Relaxed point defects in YbBa2Sr6S9 (P-31m)

Each is one defect in a periodic cell, named by the atoms that it adds and removes. Nearby atoms may have rearranged, and its site needn't be the most stable one. Unless it was free, the lattice is the bulk crystal's, which may come from another functional.

One S vacancy (Ba8S35Sr24Yb4, net moment 0.3 μB), relaxed in r2SCAN+rVV10:
71
Lattice="0 0 10.4683 14.8492 0 0 -7.4246 12.8598 0" pbc="T T T"
Ba 3.67 2.098 0.018
Ba -3.754 10.762 0.018
S 13.679 2 1.744
S 6.254 10.859 1.744
S 9.733 0 1.757
S 6.25 2.009 1.758
S 2.537 4.411 1.755
S 9.96 4.422 1.758
S -1.404 6.429 1.756
S 6.021 6.431 1.756
S 2.535 8.438 1.758
S 9.962 8.448 1.755
S -1.175 10.851 1.758
Sr 12.356 0 3.49
Sr 1.243 2.121 3.478
Sr 8.654 2.15 3.499
Sr 4.936 4.284 3.499
Sr 12.363 4.287 3.495
Sr 1.222 6.426 3.498
Sr 8.647 6.434 3.498
Sr -2.488 8.576 3.499
Sr 4.938 8.573 3.495
Sr -6.182 10.739 3.478
Sr 1.229 10.71 3.499
Sr 5.005 0 3.556
S 7.431 0 5.243
S 14.838 0 5.203
S 3.706 2.147 5.23
S 11.123 2.145 5.217
S -0.007 4.276 5.206
S 7.409 4.287 5.224
S 3.699 6.429 5.221
S 11.124 6.43 5.221
S -0.016 8.573 5.224
S 7.418 8.583 5.206
S -3.719 10.712 5.23
S 3.698 10.715 5.217
Sr 2.461 0 6.934
Sr 9.888 0 6.945
Sr 13.595 2.153 6.925
Sr 2.458 4.284 6.945
Sr 9.884 4.287 6.943
Sr -1.254 6.435 6.947
Sr 6.17 6.425 6.947
Sr 2.459 8.573 6.943
Sr 9.883 8.576 6.945
Sr 6.17 10.707 6.925
Sr 6.17 2.151 6.961
Sr -1.254 10.709 6.961
S 5.082 0 8.693
S 12.49 0 8.662
S 1.138 2.011 8.67
S 8.572 2.012 8.688
S 4.842 4.398 8.708
S 12.284 4.42 8.682
S 1.37 6.432 8.684
S 8.795 6.428 8.684
S 4.859 8.44 8.682
S -2.582 8.462 8.708
S 1.147 10.847 8.688
S 8.563 10.849 8.67
Yb 14.744 0 10.368
Yb 7.412 0 10.46
Ba 11.113 2.152 10.455
Ba -0.014 4.285 10.452
Ba 7.404 4.285 10.458
Yb 3.696 6.421 10.455
Yb 11.12 6.439 10.455
Ba -0.021 8.574 10.458
Ba 7.41 8.575 10.452
Ba 3.689 10.708 10.455
